Relaxed surfaces of Hg2Ti10B16Pb (P3m1)

Miller indices refer to the conventional cell with roughly a = 3.0 Å, c = 37.6 Å. A slab's termination, or an adsorbate's site, needn't be the most stable one. Unless it was free, the lattice is the bulk crystal's, which may come from another functional.

A (0001) slab (16 B, 2 Hg, 1 Pb and 10 Ti atoms), relaxed in PBEsol with the first 21 atoms held:
29
Lattice="3.0417 0 0 -1.5208 2.6342 0 0 0 49.2755" pbc="T T F"
Ti 0 0 12.883
B 1.521 0.878 14.475
B 0 1.756 14.474
Ti 0 0 16.062
B 0 1.756 17.648
B 1.521 0.878 17.651
Ti 0 0 19.239
B 1.521 0.878 20.845
B 0 1.756 20.831
Ti 0 0 22.35
Hg 0 1.756 24.706
Ti 0 0 27.063
B 1.521 0.878 28.568
B 0 1.756 28.581
Ti 0 0 30.175
B 1.521 0.878 31.763
B 0 1.756 31.765
Ti 0 0 33.351
B 1.521 0.878 34.938
B 0 1.756 34.938
Ti 0 0 36.529
Pb 0 1.756 7.193
Ti 0 0 9.776
B 1.521 0.878 11.28
B 0 1.756 11.288
B 1.521 0.878 38.132
B 0 1.756 38.125
Ti 0 0 39.638
Hg 0 1.756 41.972

A (01-16) slab (80 B, 10 Hg, 5 Pb and 50 Ti atoms), relaxed in PBEsol with the first 76 atoms held:
145
Lattice="3.0417 0 0 0 40.6813 0 0 0 29.58" pbc="T T F"
B 1.521 34.735 11.729
B 0 27.842 11.777
Hg 1.521 38.976 11.847
Ti 0 22.833 11.983
Ti 1.521 29.646 11.969
Ti 0 36.463 11.953
B 1.521 24.567 12.204
B 0 31.448 12.162
B 1.521 6.161 12.342
B 0 13.049 12.296
Hg 0 17.231 12.439
Ti 1.521 1.148 12.55
Ti 0 7.965 12.534
Ti 1.521 14.776 12.521
B 1.521 9.769 12.727
B 0 2.888 12.769
B 0 24.901 13.017
B 1.521 31.792 12.97
Ti 1.521 26.716 13.204
Ti 0 33.596 13.162
B 0 28.524 13.395
B 1.521 35.405 13.353
B 0 10.11 13.536
B 1.521 3.217 13.583
Ti 1.521 11.917 13.727
Pb 1.521 20.936 13.736
Ti 0 5.038 13.768
B 0 13.724 13.917
B 1.521 6.845 13.959
B 1.521 28.865 14.204
B 0 35.759 14.156
Hg 0 39.999 14.274
Ti 1.521 23.857 14.41
Ti 0 30.669 14.396
Ti 1.521 37.487 14.381
B 0 25.591 14.632
B 1.521 32.472 14.589
B 1.521 14.072 14.724
B 0 7.184 14.769
Ti 0 15.8 14.948
Hg 1.521 18.254 14.866
Ti 0 2.171 14.977
Ti 1.521 8.989 14.961
B 1.521 3.912 15.196
B 0 10.792 15.154
B 1.521 25.925 15.444
B 0 32.815 15.397
Ti 0 27.74 15.632
Ti 1.521 34.62 15.59
B 1.521 29.547 15.822
B 0 36.428 15.78
B 0 4.24 16.01
B 1.521 11.133 15.963
Ti 1.521 6.062 16.195
Ti 0 12.94 16.154
Pb 0 21.959 16.163
B 1.521 14.748 16.345
B 0 7.868 16.387
B 0 29.889 16.631
B 1.521 36.782 16.583
Hg 1.521 0.341 16.702
Ti 0 24.88 16.837
Ti 1.521 31.693 16.824
Ti 0 38.51 16.808
B 0 33.495 17.017
B 1.521 26.614 17.059
B 1.521 8.207 17.197
B 0 15.096 17.151
Hg 0 19.278 17.294
Ti 1.521 3.195 17.404
Ti 0 10.012 17.389
Ti 1.521 16.823 17.376
B 0 4.935 17.623
B 1.521 11.815 17.581
B 1.521 33.839 17.825
B 0 26.948 17.871
B 1.521 22.758 7.597
B 0 22.931 8.09
B 0 0.994 8.227
Ti 1.521 24.824 8.411
B 0 26.481 8.642
B 1.521 1.21 8.693
Ti 0 3.113 8.986
B 1.521 4.777 9.2
B 1.521 26.906 9.279
Ti 1.521 21.862 9.576
Ti 0 28.688 9.603
B 0 5.211 9.838
B 0 23.597 9.768
B 1.521 30.356 9.814
Ti 0 0.161 10.237
Ti 1.521 7.001 10.165
B 1.521 1.913 10.342
B 0 8.67 10.378
B 0 30.816 10.461
B 1.521 23.921 10.585
Ti 0 25.717 10.821
Ti 1.521 32.612 10.806
Pb 0 19.699 10.854
B 1.521 9.132 11.025
B 1.521 27.531 10.96
B 0 34.312 11.027
B 0 2.242 11.161
Ti 1.521 4.036 11.383
Ti 0 10.93 11.372
B 0 5.848 11.52
B 1.521 12.633 11.593
Ti 1.521 28.769 18
Ti 0 35.633 17.973
B 1.521 37.425 18.208
B 0 30.54 18.323
B 1.521 5.266 18.446
B 0 12.143 18.405
Ti 1.521 13.958 18.547
Ti 0 7.083 18.563
B 0 15.754 18.78
B 1.521 8.855 18.891
Pb 1.521 23.101 18.919
B 1.521 30.991 18.976
B 0 37.771 19.016
Hg 0 1.326 19.142
Ti 1.521 25.944 19.236
Ti 0 32.682 19.184
Ti 1.521 39.507 19.192
B 0 9.304 19.543
B 1.521 34.479 19.524
B 1.521 16.102 19.595
Ti 0 4.109 19.72
Ti 1.521 10.997 19.754
Ti 0 17.841 19.779
Hg 1.521 20.313 19.753
B 0 12.798 20.099
B 0 34.941 20.162
Ti 1.521 36.605 20.379
B 1.521 13.256 20.734
B 0 38.423 20.668
Ti 0 14.936 20.943
B 1.521 16.755 21.281
B 1.521 38.92 21.325
Pb 0 24.508 21.525
Ti 0 40.448 21.615
Hg 1.521 2.392 21.664
B 0 17.254 21.929
Ti 1.521 18.818 22.151
Hg 0 21.442 22.375

A (10-16) slab (80 B, 10 Hg, 5 Pb and 50 Ti atoms), relaxed in PBEsol with the first 76 atoms held:
145
Lattice="3.0417 0 0 0 40.6813 0 0 0 29.5801" pbc="T T F"
B 1.521 40.487 11.73
B 0 6.699 11.777
Hg 1.521 36.247 11.848
Ti 1.521 4.895 11.97
Ti 0 11.706 11.983
Ti 0 38.759 11.954
B 0 3.093 12.163
B 1.521 9.972 12.204
B 0 21.49 12.296
B 1.521 28.38 12.343
Pb 0 17.183 12.386
Ti 1.521 19.763 12.521
Ti 0 26.576 12.535
Ti 1.521 33.393 12.55
B 1.521 24.771 12.727
B 0 31.653 12.769
B 1.521 2.749 12.971
B 0 9.638 13.016
Ti 0 0.945 13.163
Ti 1.521 7.823 13.204
B 0 6.016 13.395
B 1.521 39.817 13.353
B 0 24.43 13.536
B 1.521 31.324 13.584
Hg 1.521 13.478 13.683
Ti 1.521 22.623 13.727
Ti 0 29.503 13.769
B 0 20.815 13.917
B 1.521 27.696 13.96
B 1.521 5.675 14.205
B 0 39.464 14.157
Hg 0 35.223 14.275
Ti 0 3.872 14.397
Ti 1.521 10.683 14.41
Ti 1.521 37.736 14.381
B 1.521 2.069 14.59
B 0 8.948 14.632
B 1.521 20.467 14.724
Pb 1.521 16.16 14.814
B 0 27.357 14.77
Ti 0 18.74 14.948
Ti 1.521 25.552 14.962
Ti 0 32.37 14.978
B 0 23.748 15.154
B 1.521 30.629 15.197
B 0 1.726 15.398
B 1.521 8.614 15.444
Ti 0 6.8 15.632
Ti 1.521 40.603 15.59
B 1.521 4.993 15.823
B 0 38.794 15.78
B 1.521 23.407 15.963
B 0 30.301 16.011
Hg 0 12.455 16.11
Ti 0 21.599 16.154
Ti 1.521 28.479 16.196
B 1.521 19.792 16.345
B 0 26.672 16.387
B 0 4.652 16.632
B 1.521 38.44 16.584
Hg 1.521 34.2 16.702
Ti 1.521 2.848 16.824
Ti 0 9.659 16.837
Ti 0 36.712 16.809
B 0 1.046 17.017
B 1.521 7.925 17.059
Pb 0 15.137 17.241
B 0 19.443 17.151
B 1.521 26.334 17.197
Ti 1.521 17.716 17.376
Ti 0 24.529 17.389
Ti 1.521 31.346 17.405
B 1.521 22.725 17.581
B 0 29.606 17.624
B 1.521 0.702 17.825
B 0 7.591 17.871
B 1.521 11.827 7.626
B 0 11.624 8.108
B 0 33.548 8.228
Ti 1.521 9.732 8.418
B 0 8.071 8.639
B 1.521 33.332 8.695
Ti 0 31.428 8.987
B 1.521 29.765 9.201
B 1.521 7.642 9.276
Ti 0 5.855 9.602
Ti 1.521 12.676 9.612
B 1.521 4.188 9.814
B 0 10.939 9.772
B 0 29.331 9.838
Ti 1.521 27.541 10.166
Ti 0 34.381 10.238
B 1.521 32.628 10.343
B 0 25.872 10.377
B 0 3.726 10.46
B 1.521 10.613 10.59
Ti 1.521 1.929 10.808
Ti 0 8.821 10.82
B 0 0.228 11.027
B 1.521 7.01 10.958
Hg 0 14.615 11.039
B 1.521 25.41 11.025
B 0 32.3 11.162
Ti 0 23.611 11.374
Ti 1.521 30.505 11.384
B 0 28.693 11.521
B 1.521 21.917 11.593
Ti 1.521 5.775 18
Ti 0 39.589 17.974
B 1.521 37.797 18.209
B 0 4.005 18.326
B 0 22.398 18.405
B 1.521 29.275 18.447
Ti 1.521 20.582 18.544
Hg 1.521 11.473 18.587
Ti 0 27.458 18.564
B 0 18.776 18.78
B 1.521 25.686 18.891
B 1.521 3.553 18.977
B 0 37.451 19.017
Hg 0 33.215 19.143
Ti 0 1.86 19.184
Ti 1.521 8.76 19.157
Ti 1.521 35.715 19.193
B 1.521 0.063 19.525
B 0 25.236 19.543
B 1.521 18.428 19.596
Ti 0 30.432 19.721
Ti 0 16.68 19.8
Ti 1.521 23.546 19.755
Pb 1.521 14.003 20.013
B 0 21.743 20.094
B 0 40.281 20.163
Ti 1.521 38.618 20.38
B 1.521 21.285 20.728
B 0 36.799 20.67
Ti 0 19.612 20.944
Hg 0 10.352 21.214
B 1.521 17.805 21.269
B 1.521 36.303 21.326
Ti 0 34.774 21.617
Hg 1.521 32.148 21.667
B 0 17.336 21.932
Ti 1.521 15.817 22.316
Pb 0 13.115 22.834

A (01-14) slab (80 B, 10 Hg, 5 Pb and 50 Ti atoms), relaxed in PBEsol with the first 72 atoms held:
145
Lattice="3.0417 0 0 0 38.9383 0 0 0 29.8485" pbc="T T F"
Hg 0 17.527 11.74
B 0 10.325 11.94
B 1.521 7.033 11.953
Ti 0 23.143 11.986
Ti 1.521 32.962 11.962
Ti 0 2.269 12.38
Ti 1.521 12.094 12.355
B 1.521 24.835 12.422
B 0 28.138 12.406
B 0 34.733 12.376
B 1.521 3.968 12.815
B 0 7.268 12.799
B 0 13.863 12.77
Ti 1.521 29.904 12.821
Ti 1.521 9.034 13.215
B 0 31.668 13.238
B 1.521 34.983 13.218
B 0 25.066 13.269
Pb 1.521 21.041 13.488
B 0 10.8 13.631
B 1.521 14.108 13.613
B 0 4.193 13.664
Ti 1.521 26.843 13.682
Ti 0 36.67 13.656
Hg 1.521 0.238 13.863
Ti 1.521 5.977 14.074
Ti 0 15.794 14.051
B 0 28.613 14.096
B 1.521 31.908 14.082
Hg 1.521 18.24 14.276
B 0 7.745 14.489
B 1.521 11.038 14.476
Ti 1.521 23.855 14.521
Ti 0 33.674 14.498
Ti 1.521 2.981 14.916
Ti 0 12.807 14.891
B 1.521 28.85 14.942
B 1.521 35.445 14.912
B 0 25.548 14.958
B 1.521 7.981 15.335
B 1.521 14.576 15.306
B 0 4.681 15.351
Ti 0 30.617 15.357
Ti 0 9.747 15.751
B 1.521 25.778 15.805
B 1.521 32.381 15.773
B 0 35.696 15.754
Pb 0 21.754 16.024
B 0 14.821 16.149
B 1.521 4.905 16.2
B 1.521 11.513 16.167
Ti 0 27.556 16.218
Ti 1.521 37.383 16.192
Hg 0 0.95 16.399
Ti 0 6.69 16.61
Ti 1.521 16.507 16.587
B 1.521 29.325 16.632
B 0 32.621 16.618
Hg 0 18.953 16.812
B 1.521 8.458 17.025
B 0 11.75 17.012
Ti 1.521 34.387 17.034
Ti 0 24.568 17.057
Ti 1.521 13.52 17.427
B 0 36.158 17.448
Ti 0 3.694 17.452
B 1.521 26.261 17.494
B 0 29.563 17.477
B 0 15.289 17.841
B 1.521 5.393 17.887
B 0 8.694 17.871
Ti 1.521 31.329 17.893
B 1.521 23.608 7.626
B 1.521 2.691 8.047
B 0 23.719 8.139
B 0 2.841 8.546
Ti 1.521 25.557 8.69
Ti 1.521 4.679 9.085
B 0 27.17 9.127
B 0 6.295 9.514
Ti 1.521 22.474 9.48
B 1.521 27.516 9.809
Ti 1.521 1.602 9.925
B 0 24.172 9.884
B 1.521 34.161 10.12
B 1.521 6.644 10.2
B 0 3.311 10.279
Ti 0 29.239 10.354
B 1.521 13.262 10.509
Pb 0 20.171 10.479
B 0 34.314 10.635
B 1.521 24.394 10.735
Ti 0 8.372 10.756
B 1.521 30.877 10.76
B 0 13.437 11.026
B 1.521 3.53 11.135
B 1.521 10.008 11.169
Ti 0 26.147 11.192
Ti 1.521 36.052 11.219
Hg 0 38.462 11.179
B 0 31.2 11.498
Ti 0 5.277 11.582
Ti 1.521 15.144 11.597
B 1.521 27.93 11.558
Ti 1.521 10.453 18.246
B 0 26.501 18.339
B 0 33.072 18.311
B 1.521 36.403 18.268
B 0 5.62 18.742
B 0 12.202 18.699
B 1.521 15.539 18.669
Ti 1.521 28.279 18.693
Ti 0 38.085 18.758
Hg 1.521 1.65 18.924
Pb 1.521 22.552 18.894
Ti 1.521 7.405 19.082
Ti 0 17.22 19.179
B 0 29.989 19.238
B 1.521 33.298 19.162
Hg 1.521 19.7 19.393
B 1.521 12.423 19.546
Ti 0 35.091 19.525
B 0 9.117 19.624
Ti 1.521 25.327 19.572
Ti 1.521 4.323 19.871
Ti 0 14.221 19.919
B 1.521 30.349 19.943
B 1.521 36.825 19.979
B 1.521 9.482 20.319
B 1.521 15.959 20.388
Ti 0 31.998 20.362
Ti 0 11.123 20.742
B 0 37.071 20.836
B 1.521 33.726 20.913
Ti 1.521 38.761 21.141
B 0 16.197 21.249
B 1.521 12.852 21.297
Ti 1.521 17.91 21.542
Hg 0 2.368 21.591
B 0 34.093 21.606
Pb 0 23.595 21.665
B 0 13.215 21.993
Ti 1.521 35.698 21.95
Hg 0 20.411 22.176
Ti 1.521 14.815 22.35

A (10-15) slab (80 B, 10 Hg, 5 Pb and 50 Ti atoms), relaxed in PBEsol with the first 82 atoms held:
145
Lattice="3.0417 0 0 1.5208 39.7322 0 0 0 30.1354" pbc="T T F"
B 3.042 0.745 11.644
Ti 3.042 27.211 11.636
B 3.042 22.12 11.708
B 1.521 25.421 11.938
Ti 3.042 12.335 11.993
Ti 1.521 20.41 12.038
B 3.042 7.324 12.094
Pb 3.042 17.827 12.061
B 1.521 10.618 12.32
Ti 1.521 5.536 12.396
B 1.521 32.014 12.393
B 1.521 0.441 12.468
B 3.042 3.749 12.699
Ti 3.042 30.207 12.689
B 3.042 25.131 12.766
Hg 3.042 35.948 12.844
Ti 1.521 38.463 12.797
B 1.521 28.416 12.99
Ti 1.521 23.338 13.067
B 3.042 10.333 13.151
Ti 1.521 8.534 13.45
B 3.042 21.545 13.368
B 1.521 3.455 13.527
Hg 1.521 14.208 13.582
Ti 3.042 33.143 13.72
Ti 3.042 1.666 13.829
B 3.042 6.742 13.751
B 3.042 28.127 13.819
B 1.521 31.419 14.045
Ti 1.521 26.338 14.121
B 3.042 39.604 14.129
B 1.521 21.247 14.194
B 3.042 24.548 14.423
Ti 1.521 11.462 14.478
Pb 1.521 16.953 14.547
Ti 3.042 19.537 14.524
B 1.521 6.451 14.579
B 3.042 9.744 14.806
Ti 3.042 4.663 14.882
B 3.042 31.141 14.878
B 1.521 39.3 14.953
B 1.521 2.875 15.184
Ti 1.521 29.334 15.174
B 1.521 24.257 15.252
Hg 1.521 35.075 15.33
Ti 3.042 37.589 15.282
B 3.042 27.542 15.475
B 1.521 9.46 15.637
Ti 3.042 22.465 15.552
Ti 3.042 7.661 15.935
B 1.521 20.672 15.853
B 3.042 2.582 16.012
Hg 3.042 13.335 16.067
B 1.521 5.869 16.236
Ti 1.521 32.27 16.205
Ti 1.521 0.793 16.314
B 1.521 27.254 16.304
B 3.042 30.546 16.53
Ti 3.042 25.464 16.606
B 1.521 38.731 16.614
B 3.042 20.373 16.679
B 1.521 23.675 16.908
Ti 3.042 10.589 16.964
Pb 3.042 16.08 17.032
Ti 1.521 18.664 17.009
B 3.042 5.578 17.064
B 1.521 8.871 17.291
Ti 1.521 3.789 17.367
B 1.521 30.268 17.363
B 3.042 38.427 17.438
B 3.042 2.002 17.669
B 3.042 23.384 17.737
Ti 3.042 28.461 17.659
Hg 3.042 34.202 17.815
Ti 1.521 36.716 17.768
Ti 1.521 21.591 18.038
B 1.521 26.669 17.96
B 3.042 8.587 18.122
B 3.042 19.799 18.338
Ti 1.521 6.788 18.42
B 1.521 1.709 18.497
Hg 1.521 12.461 18.552
B 1.521 12.189 7.636
B 3.042 12.015 8.131
B 1.521 30.016 8.277
Ti 1.521 10.145 8.555
B 3.042 29.78 8.755
B 3.042 8.5 8.878
Ti 1.521 27.946 9.213
B 1.521 33.098 9.383
B 1.521 8.113 9.54
B 3.042 26.317 9.534
Ti 1.521 13.157 9.566
B 3.042 11.434 9.834
B 3.042 32.967 9.903
Ti 3.042 6.347 9.975
B 1.521 25.922 10.209
Ti 1.521 31.059 10.239
B 1.521 4.697 10.289
B 3.042 29.246 10.475
B 1.521 11.159 10.669
Ti 3.042 24.168 10.662
Hg 3.042 15.181 10.872
B 3.042 4.274 10.962
Ti 3.042 9.384 11.009
B 1.521 22.499 10.981
B 1.521 7.585 11.257
B 1.521 28.976 11.322
Ti 1.521 2.49 11.405
Ti 1.521 34.039 11.365
B 3.042 32.31 11.565
Ti 3.042 31.39 18.708
B 3.042 5.033 18.801
B 3.042 26.383 18.793
Ti 1.521 39.658 18.756
Ti 1.521 24.577 19.032
B 1.521 29.67 19.013
B 3.042 37.885 19.099
B 1.521 19.5 19.181
Ti 1.521 9.816 19.344
B 1.521 4.62 19.479
Ti 3.042 17.766 19.489
B 3.042 22.845 19.476
Ti 3.042 2.944 19.785
Pb 1.521 15.084 19.854
B 3.042 29.379 19.857
B 1.521 37.586 19.926
Ti 1.521 27.644 20.003
B 1.521 1.172 20.232
B 1.521 22.445 20.151
Ti 3.042 35.865 20.206
Hg 1.521 33.366 20.315
Ti 3.042 20.761 20.458
B 3.042 0.748 20.898
B 1.521 18.98 20.892
Ti 1.521 30.613 21.068
Ti 3.042 38.833 21.216
Hg 3.042 11.556 21.279
B 3.042 18.549 21.579
B 1.521 37.035 21.616
Ti 1.521 17.05 22.043
B 3.042 36.577 22.301
Pb 3.042 14.392 22.733
Ti 1.521 35.068 22.68
Hg 3.042 32.44 22.894

A (01-15) slab (80 B, 10 Hg, 5 Pb and 50 Ti atoms), relaxed in PBEsol with the first 84 atoms held:
145
Lattice="3.0417 0 0 -1.5208 39.7322 0 0 0 30.3578" pbc="T T F"
Ti 0 8.155 11.635
B 0 34.621 11.643
B 0 13.244 11.709
B 1.521 9.944 11.938
Ti 1.521 14.955 12.038
Ti 0 23.03 11.993
Hg 0 17.41 12.106
B 0 28.041 12.094
B 1.521 24.747 12.32
B 1.521 3.352 12.392
Ti 1.521 29.83 12.396
B 1.521 34.925 12.467
Ti 0 5.159 12.688
B 0 31.617 12.698
B 0 10.235 12.766
Ti 0 36.636 12.797
Hg 1.521 39.15 12.844
B 1.521 6.95 12.989
Ti 1.521 12.027 13.067
B 0 25.031 13.151
B 0 13.819 13.368
Ti 1.521 26.831 13.45
B 1.521 31.911 13.526
Pb 1.521 21.028 13.627
Ti 0 2.223 13.72
B 0 7.239 13.818
B 0 28.623 13.751
Ti 0 33.7 13.828
B 1.521 3.947 14.045
Ti 1.521 9.029 14.12
B 1.521 35.494 14.128
B 1.521 14.117 14.194
B 0 10.817 14.423
Ti 0 15.828 14.524
Ti 1.521 23.903 14.478
Hg 1.521 18.283 14.592
B 1.521 28.914 14.579
B 0 25.62 14.806
B 0 4.225 14.877
Ti 0 30.704 14.881
B 0 35.798 14.952
Ti 1.521 6.032 15.173
B 1.521 32.491 15.184
Hg 1.521 0.291 15.329
B 1.521 11.108 15.251
Ti 1.521 37.509 15.282
B 0 7.823 15.475
Ti 0 12.9 15.552
B 1.521 25.904 15.637
B 1.521 14.693 15.853
Ti 0 27.704 15.935
B 0 32.784 16.011
Pb 0 21.902 16.112
Ti 1.521 3.096 16.205
B 1.521 29.496 16.236
B 1.521 8.112 16.304
Ti 1.521 34.573 16.313
B 0 4.82 16.53
Ti 0 9.902 16.606
B 0 36.367 16.614
B 0 14.991 16.679
B 1.521 11.69 16.908
Ti 1.521 16.701 17.009
Ti 0 24.776 16.964
Hg 0 19.156 17.077
B 0 29.788 17.064
B 1.521 26.493 17.291
B 1.521 5.098 17.363
Ti 1.521 31.577 17.366
B 1.521 36.671 17.437
Ti 0 6.905 17.659
B 0 11.981 17.736
B 0 33.364 17.669
Hg 0 1.164 17.814
Ti 0 38.382 17.767
B 1.521 8.697 17.96
Ti 1.521 13.774 18.037
B 0 26.777 18.122
B 0 15.566 18.338
Ti 1.521 28.577 18.42
B 1.521 33.657 18.496
Pb 1.521 22.775 18.597
Ti 0 3.97 18.69
B 0 30.37 18.721
B 1.521 23.219 7.612
B 0 23.362 8.117
Ti 1.521 25.233 8.55
B 0 26.873 8.882
B 1.521 2.3 9.381
Ti 1.521 22.209 9.535
B 1.521 27.26 9.542
B 0 23.928 9.831
B 0 2.483 9.864
Ti 0 29.021 9.976
Ti 1.521 4.364 10.263
B 1.521 30.672 10.288
B 0 6.017 10.574
Pb 0 19.977 10.696
B 1.521 24.201 10.665
Ti 0 25.981 11.01
B 0 31.093 10.963
B 1.521 6.414 11.244
B 1.521 12.998 11.159
Ti 1.521 1.348 11.339
B 1.521 27.782 11.259
Ti 1.521 32.876 11.405
B 0 3.087 11.552
B 0 8.98 18.787
Ti 0 35.439 18.755
B 1.521 5.697 19.019
Ti 1.521 10.764 19.05
B 1.521 15.867 19.148
B 1.521 37.213 19.098
B 0 12.538 19.391
Ti 1.521 25.604 19.385
Ti 0 17.574 19.548
B 1.521 30.75 19.453
Hg 1.521 20.064 19.622
Ti 0 32.416 19.781
B 0 5.973 19.858
B 0 37.51 19.925
Ti 1.521 7.776 20.079
B 1.521 12.811 20.222
B 1.521 34.192 20.23
Ti 1.521 39.232 20.208
Hg 1.521 1.998 20.311
B 0 9.519 20.51
Ti 0 14.629 20.479
B 1.521 16.394 20.836
B 0 34.615 20.896
Ti 1.521 4.739 21.058
B 1.521 9.926 21.181
Ti 1.521 36.262 21.215
Pb 0 23.913 21.437
Ti 0 11.591 21.499
B 0 38.058 21.615
B 0 16.684 21.679
B 1.521 13.351 21.942
Ti 1.521 18.407 21.879
Hg 0 20.907 22.332
B 1.521 38.515 22.301
B 0 13.757 22.613
Ti 1.521 0.289 22.685
Hg 0 2.905 22.894
Ti 1.521 15.377 22.867

A (10-14) slab (80 B, 10 Hg, 5 Pb and 50 Ti atoms), relaxed in PBEsol with the first 72 atoms held:
145
Lattice="3.0417 0 0 0 38.9383 0 0 0 29.8486" pbc="T T F"
Pb 0 18.428 11.703
B 0 25.762 11.94
Ti 1.521 3.126 11.962
Ti 0 12.943 11.986
B 1.521 29.054 11.954
B 0 1.354 12.377
B 0 7.949 12.406
B 1.521 11.25 12.422
Ti 1.521 23.992 12.355
Ti 0 33.819 12.381
Ti 1.521 6.183 12.822
B 0 22.222 12.77
B 0 28.819 12.8
B 1.521 32.119 12.815
B 1.521 1.104 13.218
B 0 4.419 13.238
Ti 1.521 27.053 13.215
B 0 11.019 13.269
Hg 1.521 14.913 13.452
B 1.521 21.977 13.613
B 0 25.286 13.631
Ti 1.521 9.243 13.682
B 0 31.895 13.664
Ti 0 38.356 13.656
Hg 1.521 35.849 13.864
B 1.521 4.179 14.083
B 0 7.474 14.097
Ti 0 20.291 14.051
Ti 1.521 30.11 14.075
Pb 1.521 17.715 14.239
Ti 0 2.413 14.498
Ti 1.521 12.23 14.522
B 1.521 25.049 14.476
B 0 28.342 14.49
B 1.521 0.641 14.912
B 1.521 7.236 14.942
Ti 0 23.279 14.891
Ti 1.521 33.106 14.917
B 0 10.537 14.958
B 1.521 21.509 15.306
B 1.521 28.106 15.336
Ti 0 5.47 15.358
B 0 31.406 15.351
B 0 0.391 15.754
B 1.521 3.706 15.774
B 1.521 10.307 15.805
Ti 0 26.34 15.751
Hg 0 14.201 15.987
B 0 21.264 16.149
Ti 0 8.53 16.218
B 1.521 24.573 16.167
B 1.521 31.182 16.2
Ti 1.521 37.643 16.192
Hg 0 35.137 16.4
B 0 3.466 16.619
B 1.521 6.761 16.632
Ti 1.521 19.579 16.587
Ti 0 29.398 16.611
Pb 0 17.002 16.775
Ti 1.521 1.7 17.034
B 0 24.336 17.012
B 1.521 27.629 17.026
Ti 0 11.517 17.057
Ti 1.521 22.566 17.427
B 0 38.867 17.448
B 0 6.523 17.478
B 1.521 9.824 17.494
Ti 0 32.393 17.453
B 0 20.796 17.841
Ti 1.521 4.758 17.894
B 0 27.394 17.872
B 1.521 30.693 17.887
B 1.521 12.522 7.647
B 1.521 33.395 8.048
B 0 12.382 8.153
B 0 33.245 8.546
Ti 1.521 10.543 8.694
B 0 8.925 9.123
Ti 1.521 31.408 9.086
Ti 1.521 13.611 9.513
B 0 29.792 9.516
B 1.521 8.577 9.806
B 0 11.909 9.889
Ti 1.521 34.484 9.926
B 1.521 1.927 10.121
B 1.521 29.444 10.202
B 0 32.776 10.28
Ti 0 6.849 10.353
B 1.521 22.845 10.504
B 0 1.774 10.636
B 1.521 11.686 10.74
Hg 0 15.712 10.681
B 1.521 5.212 10.759
Ti 0 27.714 10.756
B 0 22.656 11.02
B 1.521 32.558 11.136
Ti 1.521 0.036 11.22
Ti 0 9.937 11.192
B 1.521 26.076 11.169
Hg 0 36.563 11.179
B 0 4.889 11.497
B 1.521 8.157 11.556
Ti 1.521 20.955 11.576
Ti 0 30.809 11.583
Ti 1.521 25.636 18.245
B 0 3.015 18.312
B 1.521 38.622 18.268
B 0 9.594 18.351
Hg 1.521 13.527 18.565
Ti 1.521 7.812 18.693
B 1.521 20.541 18.674
B 0 23.886 18.697
B 0 30.468 18.743
Ti 0 36.94 18.759
Hg 1.521 34.438 18.924
Ti 1.521 28.683 19.083
B 1.521 2.79 19.162
B 0 6.104 19.241
Ti 0 18.86 19.172
Ti 0 0.997 19.525
Ti 1.521 10.914 19.477
B 1.521 23.666 19.544
Pb 1.521 16.212 19.648
B 0 26.972 19.623
B 1.521 5.742 19.943
Ti 0 21.869 19.917
Ti 1.521 31.765 19.871
B 1.521 38.201 19.979
B 1.521 26.608 20.318
Ti 0 4.09 20.361
B 1.521 20.13 20.391
Ti 0 24.966 20.74
B 0 37.954 20.837
B 1.521 2.362 20.913
Ti 1.521 36.265 21.142
B 0 19.906 21.241
Hg 0 12.748 21.313
B 1.521 23.241 21.293
B 0 1.996 21.606
Hg 0 33.721 21.596
Ti 1.521 18.262 21.703
Ti 1.521 0.39 21.95
B 0 22.882 21.989
Ti 1.521 21.285 22.354
Pb 0 15.697 22.555
